Relaxed surfaces of LaLu2Si6N11 (P4bm)

Miller indices refer to the conventional cell with roughly a = 9.9 Å, c = 4.8 Å. A slab's termination, or an adsorbate's site, needn't be the most stable one. Unless it was free, the lattice is the bulk crystal's, which may come from another functional.

A (111) slab (6 La, 12 Lu, 66 N and 36 Si atoms), relaxed in r2SCAN with the first 45 atoms held:
120
Lattice="11.1116 0 0 2.1413 10.9034 0 0 0 27.6791" pbc="T T F"
La 2.297 1.89 11.698
La 8.924 7.342 11.698
N 6.503 8.172 11.833
N 4.787 10.258 11.833
Lu 7.341 10.61 12.059
N 6.025 3.242 12.497
N 10.969 10.739 12.497
Si 10.401 0.581 12.661
Si 7.059 4.643 12.661
Si 1.144 5.512 12.927
N 1.182 3.794 13.001
N 10.577 5.88 13.001
N 5.893 5.804 13.237
N 2.346 10.115 13.237
Si 5.916 7.519 13.314
Si 4.033 9.808 13.314
Lu 4.046 4.505 13.549
Lu 11.826 8.553 13.549
N 3.951 1.92 13.656
N 9.272 8.958 13.656
N 4.343 8.144 13.751
N 6.663 0.911 13.928
N 10.378 1.798 13.872
Si 5.629 2.223 13.877
N 8.249 4.385 13.872
N 2.178 6.363 13.928
Si 9.893 10.547 13.877
Si 11.545 3.008 14.337
Si 9.661 5.297 14.337
N 6.831 8.021 14.711
N 4.702 10.609 14.711
Si 3.266 7.258 14.826
Si 3.035 1.332 14.989
Lu 8.531 2.448 15.039
Si 8.518 8.173 14.989
N 5.667 3.332 15.191
N 10.988 10.37 15.191
N 1.623 2.291 15.346
N 10.51 4.076 15.257
N 9.187 6.603 15.346
La 0.156 0.128 15.711
La 6.782 5.58 15.711
N 4.362 6.41 15.846
N 2.646 8.497 15.846
Lu 5.2 8.849 16.072
N 5.762 0.167 8.293
N 11.174 1.311 8.508
N 7.927 5.258 8.507
Si 1.487 2.112 8.769
Si 8.986 6.501 8.771
N 2.715 1.019 8.888
N 8.149 7.917 8.892
Si 4.313 0.573 9.226
N 3.692 5.658 9.185
N 1.774 7.984 9.184
Si 8.021 9.572 9.227
Si 3.233 7.233 9.304
Lu 7.099 1.269 9.541
N 1.508 3.558 9.645
Lu 6.051 6.097 9.604
N 10.407 6.245 9.647
Lu 2.671 10.212 9.604
N 9.153 0.003 9.671
N 6.253 3.532 9.671
N 4.448 8.243 9.709
Si 10.024 1.477 9.777
Si 7.868 4.098 9.777
N 9.071 2.891 9.911
N 6.484 9.905 9.898
Si 2.675 4.744 10.232
Si 11.796 7.163 10.232
N 4.904 1.441 10.658
N 8.986 9.983 10.659
Si 5.417 9.028 10.83
Lu 10.75 4.271 10.904
Si 5.213 3.103 10.961
Si 10.676 9.968 10.96
N 1.513 5.816 11.129
N 11.05 1.172 11.169
N 7.764 5.166 11.168
N 3.759 3.977 11.311
N 11.254 8.374 11.314
N 3.925 1.432 16.499
N 8.847 9.029 16.486
Si 4.904 2.893 16.678
Si 10.448 9.721 16.704
Si 10.137 3.849 17
N 8.441 4.043 16.983
N 3.704 4.016 17.154
N 10.528 2.204 17.293
Si 3.823 5.72 17.333
N 11.305 8.31 17.324
Si 1.902 8.037 17.364
Lu 9.657 6.817 17.467
Lu 1.911 2.574 17.612
N 2.232 6.372 17.712
N 6.382 9.744 17.672
N 8.585 0.108 17.776
N 6.129 2.823 17.838
N 1.915 0.336 17.945
N 10.892 5.063 17.928
Si 3.682 0.399 17.995
N 7.479 7.197 17.968
Si 7.816 8.921 17.993
Si 9.559 1.385 18.519
Si 7.582 3.545 18.455
Si 1.331 5.188 18.527
N 4.898 6.081 18.579
N 2.437 8.986 18.667
Lu 6.569 0.842 18.835
Si 6.515 6.129 18.827
Si 2.852 10.561 18.867
N 4.32 1.328 19.238
N 8.917 9.41 19.192
N 8.3 2.229 19.277
N 2.056 4.005 19.371
N 7.136 4.787 19.533
N 10.594 0.509 19.591
La 4.473 3.651 19.685
La 11.191 9.441 19.675

A (110) slab (4 La, 8 Lu, 44 N and 24 Si atoms), relaxed in r2SCAN with the first 32 atoms held:
80
Lattice="4.8778 0 0 0 14.1191 0 0 0 29.7591" pbc="T T F"
N 0.98 8.087 12.701
N 0.98 13.092 12.701
Si 2.692 7.959 12.832
Si 2.692 13.219 12.832
N 3.258 0.738 13.025
Si 0.316 3.53 13.02
N 3.258 6.321 13.025
N 3.517 3.53 13.555
N 0.98 2.179 13.852
N 0.98 4.881 13.852
Si 2.692 2.048 13.98
Si 2.692 5.012 13.98
Lu 4.795 10.589 13.971
N 3.258 8.914 14.141
N 3.258 12.265 14.141
La 0.106 0 14.88
La 0.106 7.06 14.88
N 3.258 1.855 15.618
N 3.258 5.205 15.618
Lu 4.795 3.53 15.788
Si 2.692 9.107 15.779
Si 2.692 12.072 15.779
N 0.98 9.239 15.907
N 0.98 11.94 15.907
N 3.517 10.589 16.204
N 3.258 7.798 16.734
Si 0.316 10.589 16.739
N 3.258 13.381 16.734
Si 2.692 0.9 16.927
Si 2.692 6.16 16.927
N 0.98 1.027 17.059
N 0.98 6.032 17.059
La 0.232 13.961 7.997
N 3.602 12.47 8.473
N 3.056 9.364 8.623
N 0.859 2.157 8.899
Lu 4.847 10.214 8.884
Si 2.463 2.165 9.279
N 3.301 3.641 9.256
Si 2.418 5.147 9.324
N 0.802 5.011 9.431
N 3.302 0.786 9.6
N 3.164 6.553 9.57
Si 0.133 3.505 9.73
Si 2.609 8.229 9.754
Si 2.821 13.176 9.806
N 0.888 8.302 9.995
N 1.105 13.082 9.995
Lu 4.779 6.387 11.106
Si 0.341 12.271 11.345
N 3.561 12.851 11.334
N 0.288 3.148 11.373
N 3.481 8.43 11.356
Si 0.278 8.978 11.429
Lu 0.006 0.908 11.528
N 0.346 10.635 11.503
Lu 0.006 7.967 18.231
Si 0.278 1.918 18.33
N 0.346 3.575 18.256
N 3.481 1.371 18.404
Si 0.341 5.212 18.414
N 3.561 5.792 18.425
N 0.288 10.208 18.386
Lu 4.779 13.446 18.653
N 0.888 1.243 19.764
N 1.105 6.023 19.765
Si 2.609 1.17 20.005
Si 2.821 6.116 19.953
Si 0.133 10.565 20.029
N 3.302 7.846 20.16
N 3.164 13.612 20.189
N 0.802 12.071 20.328
Si 2.418 12.206 20.435
Si 2.463 9.225 20.481
N 3.301 10.701 20.503
Lu 4.847 3.155 20.875
N 0.859 9.216 20.86
N 3.056 2.305 21.136
N 3.602 5.411 21.287
La 0.232 6.901 21.762

A (111) slab (6 La, 12 Lu, 66 N and 36 Si atoms), relaxed in r2SCAN with the first 40 atoms held:
120
Lattice="11.1116 0 0 2.1413 10.9034 0 0 0 27.2408" pbc="T T F"
N 3.884 1.481 11.833
N 8.828 8.977 11.833
Si 4.918 2.881 11.997
Si 10.401 9.722 11.997
N 10.152 2.032 12.336
Si 10.115 3.751 12.263
N 8.436 4.119 12.336
N 3.751 4.042 12.573
Si 3.775 5.757 12.649
Si 1.891 8.046 12.649
N 11.316 8.354 12.573
Lu 1.904 2.743 12.885
Lu 9.685 6.792 12.885
N 1.809 0.159 12.991
N 7.131 7.197 12.991
N 2.201 6.382 13.087
N 8.237 0.036 13.207
Si 3.488 0.462 13.213
N 6.108 2.623 13.207
Si 7.752 8.785 13.213
N 11.148 4.601 13.264
N 6.663 10.053 13.264
Si 9.403 1.246 13.672
Si 7.52 3.535 13.672
N 4.689 6.26 14.047
N 2.561 8.847 14.047
Si 1.125 5.497 14.162
Si 6.377 6.411 14.325
Si 3.035 10.473 14.325
Lu 6.39 0.686 14.375
N 3.526 1.571 14.527
N 8.847 8.609 14.527
N 8.369 2.315 14.592
N 10.593 0.529 14.681
N 7.046 4.841 14.681
La 4.641 3.818 15.047
La 11.268 9.27 15.047
N 2.221 4.649 15.182
N 11.616 6.735 15.182
Lu 3.059 7.087 15.408
N 5.768 3.297 7.825
N 10.974 10.476 7.825
Si 10.219 0.348 8.235
Si 6.795 4.509 8.235
N 5.889 5.912 8.377
N 2.451 10.091 8.377
N 1.476 3.85 8.546
N 10.689 6.158 8.546
Si 12.154 5.428 8.705
Lu 3.842 4.147 8.855
Lu 11.436 8.422 8.855
N 3.912 1.922 9.041
Si 5.839 7.421 8.99
N 4.327 8.131 8.972
N 9.266 8.92 9.041
Si 3.922 9.751 8.99
N 10.396 1.783 9.06
Si 5.614 2.156 9.141
N 8.239 4.406 9.06
N 2.266 6.436 9.101
Si 9.824 10.545 9.141
N 6.89 1.097 9.416
Si 11.589 2.952 9.619
Si 9.615 5.351 9.619
Si 3.259 7.252 10.143
N 6.778 8.068 10.167
N 4.738 10.548 10.167
Si 3.021 1.323 10.323
Lu 8.496 2.419 10.324
Si 8.507 8.161 10.323
N 5.635 3.36 10.5
N 10.483 4.054 10.511
N 11.009 10.334 10.5
N 1.547 2.179 10.712
N 9.062 6.55 10.712
La 0.094 0.143 11.17
La 6.785 5.517 11.17
N 4.38 6.456 11.173
N 2.693 8.506 11.173
Lu 5.159 8.815 11.718
N 6.661 7.249 15.83
N 3.911 10.591 15.83
Si 2.78 1.109 16.02
Si 8.25 7.966 16.02
Si 7.974 1.99 16.308
N 8.099 0.29 16.425
N 6.331 2.44 16.425
N 1.613 2.267 16.578
N 9.161 6.597 16.578
Si 1.629 3.974 16.655
Si 10.84 6.285 16.655
Lu 10.808 1.061 16.915
Lu 7.609 4.949 16.915
N 11.192 4.637 17.042
N 4.173 8.004 17.021
N 4.024 0.973 17.134
N 8.357 9.213 17.134
N 9.037 2.864 17.24
N 5.304 5.399 17.279
Si 5.619 7.145 17.321
Si 3.609 9.588 17.321
N 12.947 9.615 17.279
Si 5.415 1.764 17.785
Si 9.401 10.425 17.785
N 2.607 4.569 18.025
N 11.613 7.129 18.025
Si 4.278 4.423 18.163
Si 11.791 8.797 18.163
Lu 6.526 9.939 18.246
Si 10.056 3.703 18.262
N 6.14 0.48 18.638
N 6.626 7.59 18.592
N 4.239 10.491 18.592
N 4.751 2.995 18.796
N 10.48 9.536 18.796
La 2.349 1.852 19.083
N 11.333 2.901 19.061
N 9.515 5.11 19.061
La 8.896 7.4 19.083
Lu 11.881 5.203 19.168

A (001) slab (6 La, 12 Lu, 66 N and 36 Si atoms), relaxed in r2SCAN with the first 52 atoms held:
120
Lattice="9.9837 0 0 0 9.9837 0 0 0 30.0848" pbc="T T F"
Lu 3.138 1.854 12.509
Lu 8.13 3.138 12.509
Lu 1.854 6.846 12.509
Lu 6.846 8.13 12.509
La 0 0 12.698
La 4.992 4.992 12.698
Si 6.173 1.181 12.907
Si 1.181 3.811 12.907
Si 8.803 6.173 12.907
Si 3.811 8.803 12.907
N 4.992 0 12.97
N 0 4.992 12.97
N 7.717 0.815 13.572
N 0.815 2.267 13.572
N 5.806 2.725 13.572
N 2.725 4.177 13.572
N 7.259 5.806 13.572
N 4.177 7.259 13.572
N 9.169 7.717 13.572
N 2.267 9.169 13.572
Si 7.9 0.812 15.284
Si 0.812 2.084 15.284
Si 5.804 2.908 15.284
Si 2.908 4.18 15.284
Si 7.076 5.804 15.284
Si 4.18 7.076 15.284
Si 9.172 7.9 15.284
Si 2.084 9.172 15.284
N 1.833 0.789 15.85
N 9.194 1.833 15.85
N 4.202 3.158 15.85
N 6.825 4.202 15.85
N 3.158 5.781 15.85
N 5.781 6.825 15.85
N 0.789 8.15 15.85
N 8.15 9.194 15.85
N 6.552 1.56 16.108
N 1.56 3.432 16.108
N 8.424 6.552 16.108
N 3.432 8.424 16.108
Lu 3.138 1.854 17.387
Lu 8.13 3.138 17.387
Lu 1.854 6.846 17.387
Lu 6.846 8.13 17.387
La 0 0 17.576
La 4.992 4.992 17.576
N 4.992 0 17.847
Si 6.173 1.181 17.785
Si 1.181 3.811 17.785
N 0 4.992 17.847
Si 8.803 6.173 17.785
Si 3.811 8.803 17.785
N 4.992 0 7.811
N 0 4.992 7.811
La 0 0 8.012
La 4.992 4.992 8.012
Si 6.086 1.094 8.361
Si 1.094 3.898 8.361
Si 8.89 6.086 8.361
Si 3.898 8.89 8.361
N 7.698 0.717 8.697
N 0.717 2.286 8.697
N 5.709 2.706 8.697
N 2.706 4.275 8.697
N 7.278 5.709 8.697
N 4.275 7.278 8.697
N 9.267 7.698 8.697
N 2.286 9.267 8.697
Si 7.911 0.811 10.408
Si 0.811 2.073 10.408
Si 5.803 2.919 10.408
Si 2.919 4.181 10.408
Si 7.065 5.803 10.408
Si 4.181 7.065 10.408
Si 9.173 7.911 10.408
Si 2.073 9.173 10.408
N 1.812 0.782 11.001
N 9.201 1.812 11.001
N 4.21 3.18 11.001
N 6.804 4.21 11.001
N 3.18 5.774 11.001
N 5.774 6.804 11.001
N 0.782 8.172 11.001
N 8.172 9.201 11.001
N 6.54 1.548 11.215
N 1.548 3.444 11.215
N 8.436 6.54 11.215
N 3.444 8.436 11.215
N 7.708 0.812 18.454
N 0.812 2.275 18.454
N 5.803 2.717 18.454
N 2.717 4.18 18.454
N 7.267 5.803 18.454
N 4.18 7.267 18.454
N 9.172 7.708 18.454
N 2.275 9.172 18.454
Si 7.886 0.815 20.171
Si 0.815 2.097 20.171
Si 5.807 2.895 20.171
Si 2.895 4.177 20.171
Si 7.089 5.807 20.171
Si 4.177 7.089 20.171
Si 9.169 7.886 20.171
Si 2.097 9.169 20.171
N 1.837 0.782 20.668
N 9.202 1.837 20.668
N 4.21 3.155 20.668
N 6.828 4.21 20.668
N 3.155 5.774 20.668
N 5.774 6.828 20.668
N 0.782 8.147 20.668
N 8.147 9.202 20.668
N 6.603 1.611 21.086
N 1.611 3.38 21.086
N 8.372 6.603 21.086
N 3.38 8.372 21.086
Lu 3.063 1.929 21.855
Lu 8.055 3.063 21.855
Lu 1.929 6.921 21.855
Lu 6.921 8.055 21.855

A (101) slab (6 La, 12 Lu, 66 N and 36 Si atoms), relaxed in r2SCAN with the first 49 atoms held:
120
Lattice="9.9837 0 0 0 11.1116 0 0 0 29.571" pbc="T T F"
Si 0.812 7.337 12.203
N 4.202 8.551 12.24
N 1.56 8.91 12.352
N 9.169 2.676 12.575
Si 8.803 0.997 12.655
N 4.177 2.265 12.776
Si 7.9 6.193 12.761
N 9.194 7.36 12.822
La 4.992 10.956 12.986
N 6.552 7.228 13.174
N 0 11.075 13.23
N 1.833 6.422 13.28
N 7.259 0.959 13.413
Si 2.084 4.735 13.474
Lu 8.13 9.207 13.63
Si 1.181 9.986 13.692
Si 9.172 3.592 14.032
N 8.15 5.004 13.973
N 2.725 10.607 14.128
Lu 3.138 8.053 14.194
Si 4.18 2.852 14.394
N 0.789 4.066 14.431
N 3.432 4.425 14.543
Si 6.173 7.624 14.847
N 5.806 9.302 14.766
Si 7.076 1.708 14.953
N 5.781 2.875 15.013
N 0.815 8.891 14.967
La 0 6.47 15.177
N 8.424 2.742 15.365
N 4.992 6.59 15.421
N 3.158 1.937 15.471
N 7.717 7.586 15.605
Si 2.908 0.25 15.665
Lu 6.846 4.722 15.821
Si 3.811 5.501 15.884
N 6.825 0.519 16.164
Si 5.804 10.218 16.224
N 2.267 6.122 16.32
Lu 1.854 3.568 16.385
Si 0.812 9.478 16.585
N 4.202 10.692 16.623
N 1.56 11.051 16.735
Si 8.803 3.138 17.038
N 9.169 4.817 16.957
Si 7.9 8.335 17.144
N 4.177 4.406 17.158
N 9.194 9.502 17.204
La 4.992 1.985 17.368
Si 1.125 5.154 8.092
N 1.816 3.676 8.202
N 2.102 6.487 8.182
N 9.542 0.417 8.333
N 9.445 5.309 8.343
N 0.067 8.552 8.51
Si 8.067 4.367 8.632
Si 9.181 9.962 8.603
N 6.725 5.349 8.72
Lu 4.164 7.141 8.842
Si 1.355 7.709 9.223
N 7.675 9.519 9.235
Si 2.007 2.564 9.347
N 8.278 2.928 9.475
Si 9.251 1.435 9.616
Lu 8.396 7.284 9.558
N 2.819 8.479 9.745
N 3.517 2.304 10.068
Si 4.17 0.768 10.299
N 0.805 1.944 10.294
N 5.8 0.602 10.388
Si 6.252 5.459 10.402
N 5.682 7.092 10.419
Si 7.147 10.534 10.506
N 0.599 6.875 10.557
N 8.376 0.645 10.956
La 0.064 4.403 10.968
N 5.317 4.206 11.065
N 3.091 10.932 11.125
N 7.805 5.507 11.19
Si 2.927 9.195 11.292
Lu 6.903 2.545 11.366
Si 3.907 3.422 11.504
Si 5.775 8.063 11.845
N 6.792 9.483 11.807
N 2.315 3.935 11.939
Lu 1.829 1.484 12.318
N 0.261 2.334 17.44
N 1.858 8.581 17.629
N 6.53 9.374 17.582
Si 2.087 6.914 17.841
N 7.372 2.914 17.937
Lu 8.154 0.191 18.117
Si 1.047 0.994 18.106
N 8.095 7.076 18.227
Si 9.109 5.733 18.42
Lu 3.122 10.122 18.539
N 2.672 1.422 18.711
N 0.718 6.292 18.69
Si 4.193 4.968 18.79
N 3.422 6.504 18.914
N 0.217 0.026 19.191
N 6.135 0.283 19.367
N 5.773 4.772 19.37
Si 6.157 9.613 19.376
Si 7.234 3.8 19.46
La 9.931 8.856 19.749
N 4.607 8.975 19.689
N 8.429 4.988 19.824
N 3.12 4.03 19.947
Si 3.186 2.347 19.984
Lu 6.832 6.837 20.028
N 7.499 8.987 20.172
Si 3.805 7.625 20.4
Si 5.862 1.46 20.504
Lu 1.716 5.804 20.463
N 6.866 2.744 20.782
N 2.147 7.846 20.825
N 4.312 1.806 21.071
N 4.808 6.535 21.305
La 5.085 4.349 21.711
